Relaxed point defects in KTbPdO3 (C2/m)

Each is one defect in a periodic cell, named by the atoms that it adds and removes. Nearby atoms may have rearranged, and its site needn't be the most stable one. Unless it was free, the lattice is the bulk crystal's, which may come from another functional.

One O vacancy (K12O35Pd12Tb12, charge +2), loosely relaxed in r2SCAN:
71
Lattice="4.6251 -5.8324 7.1158 4.6251 5.8324 7.1158 -8.3211 -5.8324 7.0322" pbc="T T T"
O -0.071 -0.012 1.819
O 1.565 -2.052 2.585
Tb 0.984 -0.013 3.855
Pd -1.37 -1.887 5.023
O -1.421 -3.862 5.153
O 0.627 -1.903 5.364
K -3.577 -3.683 6.682
K 2.921 -1.948 6.713
K 2.729 2.014 6.88
K -6.369 -5.857 7.337
K 0 -0.007 7.363
K -0.144 -3.868 7.573
O 2.234 -3.95 8.73
O -4.259 -1.845 8.757
O 2.164 0.013 8.828
O 2.209 3.951 8.794
O -1.965 0.008 9.05
Pd 4.227 -3.907 9.087
Pd 4.203 3.891 9.139
Pd -2.283 -5.842 9.183
Pd -2.279 -1.941 9.164
Pd 4.146 0.021 9.182
O -2.575 -3.894 9.429
O 4.048 -1.959 9.358
O 4.01 1.968 9.528
O -0.334 -5.859 9.728
O 6.2 -3.8 9.687
O -0.321 -2.052 9.77
O 6.119 0.013 9.82
Tb 1.878 -5.82 10.023
Tb 1.892 -1.974 10.13
Tb -4.65 -8.089 10.177
Tb -4.688 -3.607 10.304
Tb 1.865 1.975 10.254
O -5.074 -5.873 10.999
Tb -0.913 0.004 11.079
Tb -0.926 -7.779 11.174
Tb -0.939 -3.876 11.233
Tb 5.415 -1.896 11.225
Tb 5.436 1.913 11.309
O 1.238 -3.95 11.54
O 1.25 -7.729 11.6
O 1.225 0.015 11.598
O 3.415 -5.837 11.664
O -3.075 -0.024 11.807
O -3.109 -7.773 11.855
Pd -3.249 -5.803 12.003
O 3.206 -1.953 12.025
Pd 3.245 -3.941 12.12
Pd -3.215 -9.749 12.179
Pd -3.267 -1.945 12.183
O -3.593 -3.885 12.313
Pd 3.165 0 12.256
O 5.234 -3.912 12.449
O -1.238 -9.721 12.53
O -1.29 -2.014 12.532
O -1.304 -5.77 12.551
O 5.147 -0.011 12.623
K 1.051 -2.146 13.639
K 1.092 -5.832 13.747
K 7.548 -0.002 13.778
K -1.996 -7.707 14.599
K -2.053 -3.955 14.638
K 4.475 -1.957 14.631
O 0.357 -4.035 15.823
O 1.98 -1.926 16.12
Pd 2.335 -3.879 16.215
O 4.292 -3.744 16.873
Tb -0.017 -5.843 17.188
O -0.649 -7.664 18.672
O -0.605 -3.938 18.674

One O vacancy (K12O35Pd12Tb12, charge +1, atomic moments summing to 0.9 μB), loosely relaxed in r2SCAN:
71
Lattice="4.6251 -5.8324 7.1158 4.6251 5.8324 7.1158 -8.3211 -5.8324 7.0322" pbc="T T T"
O -0.056 -0.017 1.807
O 1.57 -2.05 2.592
O 1.586 2.021 2.575
Tb 0.974 -0.014 3.871
Pd -1.378 -1.898 5.013
O -1.387 -3.859 5.236
O 0.618 -1.903 5.366
K -3.589 -3.693 6.697
K 2.923 -1.938 6.697
K 2.719 2.012 6.878
K -6.34 -5.858 7.338
K 0.015 -0.007 7.349
K -0.175 -3.902 7.623
O 2.242 -3.952 8.717
O -4.272 -1.85 8.755
O 2.172 0.017 8.811
O 2.212 3.953 8.783
O -1.917 0.009 9.03
Pd -2.408 -5.82 9.094
Pd 4.238 -3.913 9.072
Pd 4.208 3.889 9.137
Pd -2.286 -1.924 9.16
Pd 4.149 0.028 9.18
O 4.058 -1.959 9.326
O -2.534 -3.858 9.509
O 4.003 1.972 9.556
O -0.332 -5.844 9.794
O -0.314 -2.045 9.76
O 6.121 0.015 9.817
Tb 1.858 -5.819 10.018
Tb 1.889 -1.972 10.107
Tb -4.623 -8.053 10.168
Tb -4.656 -3.648 10.311
Tb 1.843 1.982 10.26
Tb -0.952 -7.732 11.108
O -5.123 -5.882 11.147
Tb -0.914 0 11.061
Tb -0.944 -3.917 11.211
Tb 5.431 -1.906 11.205
Tb 5.451 1.917 11.322
O 1.249 -3.937 11.534
O 1.243 -7.753 11.585
O 1.233 0.036 11.576
O 3.396 -5.839 11.675
O -3.079 -0.026 11.793
O -3.104 -7.773 11.876
O 3.209 -1.945 11.984
Pd -3.256 -5.808 12.059
Pd 3.241 -3.931 12.118
Pd -3.213 -9.751 12.173
Pd -3.257 -1.945 12.185
Pd 3.176 0.007 12.225
O -3.587 -3.883 12.344
O 5.231 -3.903 12.45
O -1.238 -9.731 12.514
O -1.283 -2.008 12.529
O -1.303 -5.776 12.573
O 5.157 -0.022 12.613
K 1.058 -2.122 13.64
K 1.1 -5.839 13.737
K 7.555 -0.01 13.768
K -1.982 -7.723 14.582
K -2.041 -3.946 14.641
K 4.444 -1.922 14.642
O 0.346 -4.061 15.822
O 1.953 -1.951 16.127
Pd 2.326 -3.899 16.201
O 4.295 -3.729 16.846
Tb -0.016 -5.851 17.182
O -0.643 -7.688 18.667
O -0.603 -3.925 18.671

One Tb vacancy (K12O36Pd12Tb11, charge -3), relaxed in r2SCAN:
71
Lattice="4.6251 -5.8324 7.1158 4.6251 5.8324 7.1158 -8.3211 -5.8324 7.0322" pbc="T T T"
O -1.409 -3.894 4.85
Pd -1.381 -1.949 5.084
O 0.53 -2.238 5.637
K -3.605 -3.866 6.671
K 2.881 -1.922 6.677
K 2.881 1.934 6.677
K 0.14 0.003 7.082
K -6.63 -5.831 7.534
K -0.162 -3.952 7.578
O -4.209 -1.798 8.621
O -4.313 -5.832 8.713
O 3.921 -5.831 8.83
O 2.195 -3.863 8.759
O 2.199 0.002 8.757
O 2.194 3.866 8.761
O -1.8 0.002 8.878
Pd -2.335 -5.831 9.144
Pd 4.213 -3.917 9.124
Pd -2.247 -1.916 9.072
Pd 4.185 0.002 9.116
Pd 4.212 3.919 9.127
O 4.11 -1.957 9.38
O 4.109 1.96 9.385
O -2.523 -3.853 9.451
O 6.2 -3.719 9.605
O 6.2 3.721 9.605
O -0.338 -5.829 9.744
O -0.306 -2.07 9.74
O 6.155 0.002 9.725
Tb 1.945 -5.831 10.098
Tb 1.89 -1.997 10.106
Tb 1.889 2 10.11
Tb -4.735 -7.66 10.214
Tb -4.736 -4.003 10.213
Tb -0.907 0.004 11.031
Tb -0.962 -7.774 11.217
Tb -0.961 -3.884 11.215
Tb 5.473 -2.001 11.219
Tb 5.474 2.007 11.22
O 1.24 -7.797 11.53
O -5.085 -5.829 11.529
O 1.241 -3.862 11.53
O -5.231 -2.014 11.483
O 1.218 0.004 11.565
Pd -3.247 -1.918 12.049
O 3.216 -1.932 11.96
Pd -3.247 -9.739 12.051
Pd -3.169 -5.828 12.137
O 3.025 -5.829 12.062
Pd 3.244 -3.876 12.199
Pd 3.168 0.003 12.224
O -3.084 -7.798 12.31
O -3.075 -3.859 12.309
O -1.272 -9.808 12.478
O -1.181 -5.831 12.549
O -1.272 -1.848 12.477
O 5.167 0.002 12.555
O 5.155 -3.588 12.751
K 7.506 0.005 13.627
K 1.105 -5.825 13.74
K 1.018 -1.955 13.786
K -1.957 -7.763 14.66
K -1.957 -3.902 14.66
K 4.463 -1.882 14.695
O 0.415 -4.026 15.74
Pd 2.379 -3.912 16.188
O 2.104 -1.976 16.57
O 4.319 -3.758 16.857
Tb -0.021 -5.83 17.02
O -0.605 -3.815 18.6
O 1.419 -5.829 18.72

One Tb vacancy (K12O36Pd12Tb11, charge -2, atomic moments summing to 0.9 μB), loosely relaxed in r2SCAN:
71
Lattice="4.6251 -5.8324 7.1158 4.6251 5.8324 7.1158 -8.3211 -5.8324 7.0322" pbc="T T T"
O -1.44 -3.872 4.859
Pd -1.365 -1.935 5.059
O 0.524 -2.235 5.617
K -3.617 -3.878 6.68
K 2.879 -1.923 6.668
K 2.878 1.931 6.667
K 0.153 0.004 7.116
K -6.612 -5.829 7.522
K -0.167 -3.949 7.581
O -4.209 -1.801 8.615
O -4.317 -5.83 8.729
O 2.207 -3.875 8.758
O 2.205 0.002 8.757
O 2.205 3.877 8.759
O 3.952 -5.832 8.943
O -1.813 0.003 8.873
Pd -2.341 -5.83 9.136
Pd 4.22 -3.918 9.141
Pd -2.251 -1.919 9.069
Pd 4.182 0.002 9.134
Pd 4.217 3.919 9.142
O 4.105 -1.963 9.375
O 4.102 1.966 9.38
O -2.52 -3.855 9.452
O 6.193 -3.703 9.624
O 6.191 3.704 9.624
O -0.346 -5.829 9.725
O -0.307 -2.071 9.735
O 6.151 0.002 9.741
Tb 1.881 -5.83 10.075
Tb 1.877 -1.993 10.098
Tb 1.875 1.996 10.1
Tb -4.728 -7.658 10.225
Tb -4.728 -4.003 10.225
Tb -0.91 0.003 11.025
Tb -0.982 -7.776 11.219
Tb -0.982 -3.881 11.218
Tb 5.492 -1.974 11.221
Tb 5.492 1.979 11.222
O 1.255 -7.757 11.516
O -5.089 -5.83 11.544
O 1.254 -3.901 11.517
O 1.229 0.003 11.542
O 3.127 -5.83 12.028
O 3.191 -1.954 11.969
Pd -3.252 -9.744 12.055
Pd -3.17 -5.829 12.146
Pd -3.252 -1.914 12.055
Pd 3.259 -3.892 12.176
Pd 3.178 0.003 12.2
O -3.101 -7.798 12.289
O -3.098 -3.86 12.287
O -1.273 -9.803 12.472
O -1.177 -5.829 12.55
O -1.273 -1.854 12.471
O 5.159 0.003 12.566
O 5.148 -3.592 12.734
K 1.121 -5.827 13.732
K 7.512 0.005 13.664
K 1.006 -1.942 13.796
K -1.958 -7.761 14.652
K -1.958 -3.9 14.651
K 4.457 -1.881 14.697
O 0.415 -4.024 15.732
Pd 2.374 -3.908 16.185
O 2.106 -1.972 16.57
O 4.318 -3.756 16.851
Tb -0.006 -5.83 17.012
O -0.608 -7.828 18.606
O -0.609 -3.832 18.607
O 1.433 -5.829 18.716

One Pd vacancy (K12O36Pd11Tb12, charge -2), loosely relaxed in r2SCAN:
71
Lattice="4.6251 -5.8324 7.1158 4.6251 5.8324 7.1158 -8.3211 -5.8324 7.0322" pbc="T T T"
O 1.516 -1.919 2.617
O 1.516 1.923 2.61
Tb 0.863 0.006 3.916
O -3.381 -2.037 4.374
Pd -1.427 -1.925 4.978
O -1.256 -3.866 5.208
O 0.556 -1.858 5.411
K 2.948 -1.78 6.628
K 2.943 1.792 6.627
K -3.603 -3.871 6.687
K -6.561 -5.831 7.405
K -0.09 -0.001 7.478
K -0.14 -3.826 7.593
O -4.244 -5.831 8.695
O 2.197 -3.816 8.701
O -4.258 -1.962 8.726
O 2.195 3.817 8.701
O 4.009 -5.833 8.847
O 2.221 0.003 8.763
Pd -2.268 -5.832 9.061
Pd 4.18 -3.874 9.096
Pd -2.275 -1.964 9.081
O -2.37 0.001 9.109
Pd 4.18 3.875 9.1
Pd 4.197 0.004 9.179
O -2.356 -3.895 9.417
O 4.106 -1.953 9.491
O 4.102 1.957 9.508
O -0.291 -1.851 9.64
O -0.293 1.855 9.638
O -0.311 -5.831 9.65
O 6.174 0.003 9.78
Tb 1.865 -5.833 9.919
Tb -4.559 -7.661 10.239
Tb -4.565 -4.004 10.243
Tb 1.839 -1.945 10.168
Tb 1.833 1.947 10.166
Tb -0.999 0.001 11.08
Tb -1.035 -7.636 11.309
O -5.366 -5.834 11.348
Tb -1.035 -4.024 11.313
Tb 5.515 -1.979 11.272
Tb 5.516 1.981 11.285
O 1.243 -3.799 11.488
O -5.247 -2.022 11.543
O 1.228 0.007 11.541
O 3.184 -5.832 11.696
Pd -3.251 -9.668 12.1
O -3.208 -7.704 12.099
O -3.209 -3.957 12.101
Pd 3.195 -3.907 12.095
Pd -3.252 -1.992 12.101
Pd 3.205 0.007 12.151
O 3.353 -1.958 12.282
O -1.258 -9.712 12.486
O -0.985 -5.832 12.517
O 5.177 -3.965 12.529
O -1.259 -1.948 12.489
O 5.19 -0.002 12.555
K 7.552 0.003 13.621
K 1.217 -5.831 13.719
K 1.023 -1.953 13.8
K -1.981 -7.706 14.598
K -1.982 -3.953 14.6
K 4.481 -2.008 14.693
O 0.366 -3.869 15.843
Pd 2.349 -3.866 16.196
O 2.269 -1.936 16.53
Tb 0.065 -5.833 17.12
O -0.62 -3.805 18.66
O 1.419 -5.83 18.946

One interstitial O atom (K12O37Pd12Tb12, charge -2), loosely relaxed in r2SCAN:
73
Lattice="4.6251 -5.8324 7.1158 4.6251 5.8324 7.1158 -8.3211 -5.8324 7.0322" pbc="T T T"
O 1.567 1.544 2.532
O 1.513 -1.958 2.566
Tb 0.889 -0.052 3.973
Pd -1.423 -1.952 5.06
O 0.574 -1.951 5.434
O 2.922 3.884 5.676
K -3.54 -3.987 6.491
K 2.859 1.564 6.61
K 2.91 -1.948 6.729
K -6.645 -5.875 7.4
K -0.047 -3.877 7.472
K -0.063 -0.022 7.465
O -4.002 -1.962 8.171
O -4.256 -5.89 8.621
O 2.239 -3.749 8.826
Pd -2.159 -1.944 8.84
O 2.227 -0.15 8.813
O 3.911 1.917 8.913
O 2.135 3.898 8.878
Pd -2.267 -5.877 9.034
O 3.965 -5.819 9.079
O -2.273 -3.898 9.082
O -2.31 0.007 9.103
Pd 4.129 3.87 9.116
Pd 4.234 -3.866 9.226
Pd 4.221 0.002 9.219
O -2.383 -7.777 9.519
O 6.178 0.44 9.622
O -0.312 -5.844 9.666
O -0.259 -1.938 9.687
O 4.279 -1.929 9.738
O -0.317 1.951 9.659
Tb -4.567 -3.808 9.816
Tb 1.87 1.905 10.03
Tb -4.625 -7.774 10.083
Tb 1.878 -5.804 10.08
Tb 1.912 -1.944 10.255
Tb -1.019 -3.839 11.054
Tb -1.019 -0.05 11.059
Tb 5.538 1.994 11.1
Tb -0.949 -7.775 11.286
O -5.253 -6.042 11.503
O 1.199 -3.901 11.544
O 1.206 0.016 11.53
O 1.223 -7.774 11.611
Tb 5.75 -1.945 11.559
O -3.343 -3.901 11.725
O 3.325 1.929 11.786
O 3.319 -5.82 11.858
Pd -3.27 -9.703 12.07
Pd -3.278 -5.854 12.056
Pd 3.2 -3.881 12.182
Pd 3.21 0.001 12.162
Pd -3.44 -1.949 12.335
O -1.357 -1.945 12.331
O -2.99 -7.776 12.434
O -1.297 -5.709 12.446
O 2.958 -1.938 12.428
O -1.289 -9.841 12.454
O 5.175 -3.957 12.568
O 5.189 0.076 12.564
K 1.065 -5.74 13.631
K 0.841 -1.937 13.783
K 7.506 0.331 13.81
K -2.019 -3.843 14.494
K 4.526 -1.938 14.686
K -1.965 -7.756 14.818
O 0.366 -3.822 15.734
Pd 2.355 -3.846 16.146
Tb 0.047 -5.864 16.971
O -0.942 -7.754 17.248
O -0.616 -3.715 18.619
O 1.293 -5.823 18.871

One interstitial O atom (K12O37Pd12Tb12, charge -1, atomic moments summing to 0.9 μB), loosely relaxed in r2SCAN:
73
Lattice="4.6251 -5.8324 7.1158 4.6251 5.8324 7.1158 -8.3211 -5.8324 7.0322" pbc="T T T"
O -0.564 0.003 2.219
O 1.503 -1.958 2.586
O 1.544 1.711 2.634
Tb 0.852 -0.015 4.043
Pd -1.423 -1.977 5.048
O 0.572 -1.951 5.432
O 3.011 3.884 5.38
K -3.48 -4.104 6.435
K 2.831 1.615 6.549
K 2.908 -1.938 6.725
K 0.049 -3.903 7.362
K -6.626 -5.821 7.455
K -0.149 -0.041 7.49
O -4.02 -2.322 8.153
O -4.242 -5.873 8.638
O 2.2 -0.127 8.744
O 2.226 -3.793 8.803
O 3.873 1.95 8.818
O 2.146 3.952 8.769
Pd -2.23 -2.027 8.917
O -1.887 -3.95 8.972
Pd -2.251 -5.882 9.091
Pd 4.131 3.881 9.074
Pd 4.211 -3.851 9.189
Pd 4.184 0.048 9.156
O -2.408 -7.797 9.541
O 4.236 -1.892 9.624
O 6.135 0.434 9.633
O -0.351 1.875 9.634
O -0.307 -5.945 9.748
O -0.314 -1.85 9.712
Tb -4.579 -3.856 9.797
Tb 1.84 1.914 9.971
Tb -4.632 -7.725 10.105
Tb 1.878 -5.844 10.154
Tb 1.874 -1.921 10.197
Tb -0.965 -3.863 11.056
Tb -1.027 -0.035 11.058
Tb 5.51 2.026 11.089
Tb -0.957 -7.755 11.301
Tb 5.659 -1.973 11.38
O -5.245 -5.979 11.488
O 1.204 -3.928 11.54
O 1.217 0.038 11.465
O 1.242 -7.793 11.556
O -3.28 -3.878 11.657
O 3.332 1.926 11.709
O 3.307 -5.828 12.004
Pd -3.266 -5.819 12.057
Pd 3.217 -0.007 12.09
Pd -3.251 -9.676 12.163
Pd 3.171 -3.865 12.19
Pd -3.348 -1.96 12.313
O 2.9 -1.928 12.325
O -1.321 -1.951 12.383
O -1.273 -9.797 12.489
O -3.014 -7.737 12.455
O -1.291 -5.712 12.48
O 5.203 0.003 12.496
O 5.148 -3.876 12.574
K 1.027 -5.847 13.73
K 0.865 -1.953 13.813
K 7.49 0.194 13.896
K -2.003 -3.843 14.497
K 4.46 -1.939 14.661
K -1.913 -7.67 14.81
O 0.322 -3.785 15.791
Pd 2.309 -3.889 16.177
O 2.077 -5.892 16.283
Tb -0.006 -5.599 17.208
O -0.787 -7.653 17.284
O -0.614 -3.762 18.638
O 1.363 -5.805 19.034

One interstitial K atom (K13O36Pd12Tb12, charge +1), loosely relaxed in r2SCAN:
73
Lattice="4.6251 -5.8324 7.1158 4.6251 5.8324 7.1158 -8.3211 -5.8324 7.0322" pbc="T T T"
O -0.564 -0.02 2.544
O 1.505 -2.057 2.711
O 1.519 1.819 2.938
Tb 0.884 -0.011 4.309
O -1.374 -3.879 4.739
Pd -1.403 -1.937 5.078
O -1.227 0.002 5.373
O 0.572 -2.033 5.524
K -3.413 -3.881 6.552
K 3.009 -2.006 6.635
K 2.813 1.966 6.729
K -0.107 -3.923 7.523
K -0.118 -0.022 7.67
O -4.341 -5.749 8.687
O 2.27 -3.859 8.731
O -4.333 -1.973 8.736
O 2.264 -0.157 8.719
O 2.187 3.938 8.795
Pd -2.325 -5.832 9.032
O 4.68 -2.006 8.998
Pd -2.335 -1.954 9.112
O 3.97 1.897 9.119
Pd 4.227 -0.07 9.179
Pd 4.225 -3.915 9.27
Pd 4.14 3.868 9.262
O -2.386 -3.911 9.429
O -2.372 0.012 9.461
O -0.318 -5.871 9.588
O -0.342 -1.967 9.71
O 6.18 0.118 9.839
Tb -4.585 -7.791 9.958
Tb 1.839 -1.987 10.004
Tb 1.889 1.905 10.043
Tb 1.842 -5.838 10.178
Tb -4.583 -3.931 10.236
Tb -0.886 -7.767 10.948
Tb -0.952 -3.877 11.168
Tb 5.554 -1.94 11.176
Tb -0.945 -0.024 11.209
Tb 5.52 1.939 11.211
O 1.253 -7.701 11.54
O -5.199 -5.927 11.535
O 1.239 -3.946 11.497
O 1.245 -0.013 11.485
O -3.073 -7.775 11.629
O 3.295 -1.972 11.721
Pd -3.183 -9.698 12.031
Pd -3.219 -5.853 12.03
Pd -3.241 -1.926 12.114
Pd 3.217 -0.023 12.117
O -3.437 -3.893 12.183
Pd 3.214 -3.895 12.152
O -1.159 -9.652 12.269
O -1.215 -5.784 12.333
O -3.005 0.03 12.37
O -1.266 -2.028 12.514
O 5.159 -3.824 12.64
O 5.187 -0.008 12.562
K 1.099 -1.975 13.559
K 1.095 -5.808 13.782
K 7.517 0.027 13.856
K -1.764 -6.8 14.553
K -2.053 -3.805 14.617
K 4.517 -1.919 14.556
K -1.587 -9.52 14.691
K -2.022 -0.618 14.694
O 0.316 -3.966 15.822
O 2.104 -1.946 15.898
Pd 2.32 -3.89 16.169
O 4.322 -3.822 16.696
Tb 0.042 -5.789 17.311
O -0.58 -7.682 18.649
O -0.559 -3.923 18.656

One interstitial Tb atom (K12O36Pd12Tb13, charge +3), relaxed in r2SCAN:
73
Lattice="4.6251 -5.8324 7.1158 4.6251 5.8324 7.1158 -8.3211 -5.8324 7.0322" pbc="T T T"
O 0.172 -0.02 1.788
O 1.492 -2.121 2.883
Tb 0.921 -0.066 4.065
Pd -1.434 -1.914 5.016
O -1.215 -3.852 5.367
O 0.522 -1.825 5.503
K -3.439 -3.625 6.666
K 2.855 -1.874 6.702
K 2.817 1.998 6.667
K -0.199 0.081 7.533
Tb -6.463 -4.884 7.603
K -0.108 -3.851 7.655
O -4.521 -5.429 8.426
O 2.257 -4.026 8.738
O 2.24 3.949 8.74
O 2.118 0.105 8.785
Pd -2.505 -5.78 8.999
Pd 4.227 -3.901 9.074
O 3.958 -1.938 9.131
Pd -2.308 -1.811 9.138
O -2.277 -3.818 9.25
Pd 4.073 0.059 9.241
Pd 4.236 3.889 9.183
O -0.536 -5.98 9.667
O -0.345 -1.808 9.714
O 3.97 1.995 9.675
O 6.062 0.006 9.838
Tb 1.729 -5.871 9.999
Tb 1.854 -1.933 10.021
Tb -4.531 -3.672 10.071
Tb 1.764 1.988 10.193
Tb -4.65 -7.979 10.332
Tb -1.004 -3.908 11.119
Tb -0.993 -7.719 11.152
Tb 5.457 -1.89 11.166
Tb -0.924 -0.029 11.283
O -5.217 -5.875 11.419
O 1.208 -3.928 11.424
Tb 5.445 1.923 11.42
O 1.191 -7.766 11.525
O 3.27 -5.853 11.608
O 1.231 0.125 11.583
O 3.24 -1.916 11.811
O -3.264 -3.837 11.883
O -3.16 -7.816 11.96
Pd 3.207 -3.917 11.999
Pd -3.29 -5.821 12.068
Pd -3.215 -1.888 12.245
Pd 3.193 0.04 12.184
Pd -3.211 -9.772 12.338
O 5.195 -3.908 12.392
O -1.21 -2.044 12.392
O -1.31 -5.786 12.497
O 5.16 -0.09 12.61
O -1.266 -9.603 12.84
O -2.838 -0.014 12.812
K 1.286 -2.045 13.472
K 1.058 -5.765 13.715
K 7.51 -0.079 13.838
K -2.02 -7.455 14.599
K -2.224 -4.384 14.607
K 4.439 -1.965 14.607
K -1.162 -1.849 14.796
O 0.331 -7.641 15.85
O 0.189 -3.985 15.872
O 1.727 -1.873 16.034
Pd 2.179 -3.81 16.287
O -2.091 -9.464 16.548
O 2.197 -5.723 16.76
O 4.159 -3.737 16.92
Tb -0.078 -5.822 17.262
O -0.59 -7.669 18.679
O -0.543 -4.001 18.757

One interstitial Pd atom (K12O36Pd13Tb12, charge +2), relaxed in r2SCAN:
73
Lattice="4.6251 -5.8324 7.1158 4.6251 5.8324 7.1158 -8.3211 -5.8324 7.0322" pbc="T T T"
O -0.128 -0.019 1.934
O 1.527 -2.08 2.696
Tb 0.915 -0.138 4.024
O -1.456 -3.913 4.938
Pd -1.436 -1.936 5.074
O 0.551 -1.952 5.458
K -3.596 -3.915 6.705
K 2.906 -1.955 6.723
K 2.728 1.907 6.8
K -0.145 -3.873 7.544
K -0.116 -0.034 7.459
O -4.262 -5.856 8.748
O -4.279 -1.99 8.729
O 2.216 -3.942 8.794
O 2.155 -0.035 8.826
O 2.202 3.904 8.764
Pd -2.293 -5.833 9.114
Pd -2.306 -1.958 9.105
Pd 4.16 -3.909 9.201
Pd 4.134 -0.019 9.201
Pd 4.169 3.872 9.166
O 4.006 1.937 9.424
O -2.401 -3.888 9.478
O 6.159 -3.821 9.532
O 4.041 -1.977 9.553
O -0.319 -5.856 9.75
O -0.313 -1.903 9.688
O 6.114 0.057 9.836
O -0.378 1.875 9.875
Tb 1.857 -5.887 10.017
Tb -4.555 -7.801 10.11
Tb -4.628 -3.889 10.095
Tb 1.853 -1.934 10.209
Tb 1.861 1.925 10.21
Tb -0.914 -0.117 11.041
Tb -0.962 -7.703 11.182
Tb -0.92 -3.91 11.189
Tb 5.484 1.933 11.243
Tb 5.508 -1.834 11.322
O -5.25 -5.935 11.488
O 1.263 -3.843 11.54
O 1.224 -7.762 11.559
O 1.225 -0.11 11.614
O 3.297 -5.842 11.731
O -3.078 -0.026 11.738
O -3.124 -7.773 11.98
Pd -3.255 -9.754 12.126
Pd -3.312 -5.805 12.119
Pd 3.265 -3.904 12.053
Pd -3.286 -1.967 12.062
O -3.644 -3.883 12.18
Pd 3.2 -0.037 12.242
O 5.247 -3.967 12.37
O -1.286 -2.068 12.424
O 3.432 -1.981 12.415
O -1.312 -5.713 12.494
O 5.183 0.051 12.635
O -1.34 -9.743 12.709
K 1.103 -5.776 13.614
K 1.102 -2.022 13.784
K 7.6 -0.01 13.771
Pd -2.406 -9.745 14.478
K -1.856 -7.083 14.629
K -2.07 -3.898 14.62
K -1.754 -0.75 14.576
K 4.494 -1.965 14.759
O 0.34 -3.856 15.805
O 2.169 -5.851 15.978
Pd 2.309 -3.922 16.281
O 2.325 -1.971 16.479
Tb 0.043 -5.845 17.106
O -0.619 -7.679 18.599
O -0.549 -3.914 18.615

One interstitial Pd atom (K12O36Pd13Tb12, charge +1, atomic moments summing to 1 μB), loosely relaxed in r2SCAN:
73
Lattice="4.6251 -5.8324 7.1158 4.6251 5.8324 7.1158 -8.3211 -5.8324 7.0322" pbc="T T T"
O -0.128 -0.019 1.919
O 1.526 -2.074 2.707
Tb 0.908 -0.093 4.017
O -1.461 -3.911 4.932
Pd -1.438 -1.932 5.067
O 0.547 -1.943 5.459
K -3.581 -3.916 6.698
K 2.911 -1.976 6.725
K 2.734 1.907 6.806
K -0.155 -3.872 7.535
K -0.117 -0.031 7.459
O -4.287 -1.981 8.723
O -4.26 -5.871 8.755
O 2.193 -3.935 8.776
O 2.155 -0.042 8.822
O 2.205 3.918 8.765
Pd -2.29 -5.838 9.118
Pd -2.309 -1.95 9.097
Pd 4.155 -3.91 9.193
Pd 4.129 -0.021 9.215
Pd 4.172 3.877 9.168
O 4.006 1.939 9.415
O -2.399 -3.885 9.458
O 4.038 -1.975 9.562
O -0.314 -5.846 9.741
O 6.145 -3.834 9.656
O -0.316 -1.899 9.677
O 6.11 0.056 9.84
O -0.359 1.864 9.809
Tb 1.858 -5.862 10.013
Tb -4.553 -7.82 10.138
Tb -4.634 -3.886 10.086
Tb 1.845 -1.951 10.198
Tb 1.86 1.928 10.197
Tb -0.918 -0.082 11.046
Tb -0.969 -7.737 11.189
Tb -0.927 -3.906 11.174
Tb 5.484 1.936 11.246
Tb 5.503 -1.878 11.332
O -5.255 -5.94 11.492
O 1.248 -3.837 11.544
O 1.22 -7.771 11.554
O 1.226 -0.108 11.605
O 3.285 -5.837 11.736
O -3.084 -0.033 11.722
O -3.113 -7.771 12.018
Pd -3.256 -9.762 12.117
Pd -3.314 -5.801 12.114
Pd 3.242 -3.905 12.102
Pd -3.288 -1.97 12.055
O -3.655 -3.883 12.173
Pd 3.2 -0.037 12.242
O 5.222 -3.972 12.446
O -1.285 -2.069 12.416
O 3.428 -1.978 12.431
O -1.312 -5.708 12.487
O -1.293 -9.77 12.597
O 5.182 0.047 12.635
K 1.088 -5.79 13.605
K 1.094 -2.006 13.791
K 7.614 0.011 13.764
Pd -2.157 -9.761 14.529
K -1.905 -7.065 14.623
K -2.072 -3.898 14.622
K -1.767 -0.78 14.579
K 4.5 -1.965 14.765
O 0.334 -3.849 15.803
O 2.145 -5.848 15.959
Pd 2.318 -3.918 16.237
O 2.326 -1.972 16.491
Tb 0.038 -5.832 17.11
O -0.623 -7.676 18.602
O -0.581 -3.909 18.624

O in place of one K atom (K11O37Pd12Tb12, charge -1), loosely relaxed in r2SCAN:
72
Lattice="4.6251 -5.8324 7.1158 4.6251 5.8324 7.1158 -8.3211 -5.8324 7.0322" pbc="T T T"
O -0.529 0.034 2.493
O 1.522 -1.959 2.776
Tb 0.898 0.041 4.206
O -1.515 -3.863 4.93
Pd -1.418 -1.902 5.1
O -1.178 0.038 5.307
O 0.552 -1.993 5.497
K -3.665 -3.982 6.552
K 2.881 -1.935 6.614
K 2.934 1.969 6.667
K -0.105 -3.931 7.485
K -0.077 0.061 7.635
O -4.25 -5.894 8.739
O -4.247 -1.877 8.696
O -2.468 -3.885 8.828
O 2.216 -3.944 8.774
O 2.24 0.077 8.755
O 2.211 3.93 8.835
O 4.019 -1.939 8.913
Pd -2.272 -5.826 9.109
Pd -2.264 -1.946 9.063
Pd 4.22 0.01 9.144
Pd 4.2 -3.884 9.193
Pd 4.22 3.931 9.167
O -2.252 0.014 9.286
O -2.36 -7.74 9.518
O 4.161 1.947 9.461
O -0.284 -2.018 9.615
O -0.288 -5.775 9.686
O -0.281 2.01 9.718
O 6.145 -3.798 9.848
O 6.179 -0.031 9.774
Tb -4.595 -3.917 9.902
Tb 1.913 -1.929 9.986
Tb -4.634 -7.744 10.114
Tb 1.9 1.972 10.129
Tb 1.867 -5.813 10.187
Tb -0.913 -3.864 11.051
Tb 5.585 -1.913 11.17
Tb -0.977 0.024 11.193
Tb -0.962 -7.734 11.275
Tb 5.508 1.955 11.273
O -5.213 -5.849 11.512
O 1.24 -0.04 11.513
O 1.24 -7.649 11.617
O 1.253 -3.908 11.554
O -3.177 -3.873 11.65
O 3.319 -1.936 11.75
Pd -3.255 -9.681 12.117
Pd -3.24 -5.784 12.088
Pd -3.241 -1.935 12.106
Pd 3.226 -3.849 12.176
Pd 3.206 -0.014 12.161
O -1.272 -9.706 12.443
O -3.077 -7.727 12.354
O -1.236 -1.985 12.361
O -1.255 -5.721 12.478
O 5.205 -3.78 12.598
O 5.193 0.006 12.579
K 1.055 -5.746 13.784
K 0.972 -1.87 13.753
K 7.656 0.033 13.837
O -3.684 -1.961 14.144
K -1.935 -3.797 14.586
K -1.939 -7.846 14.656
K 4.534 -1.898 14.661
O 0.389 -3.835 15.835
Pd 2.379 -3.832 16.217
Tb 0.068 -5.793 17.142
O -0.584 -7.733 18.606
O -0.607 -3.826 18.631
O 1.4 -5.786 18.937
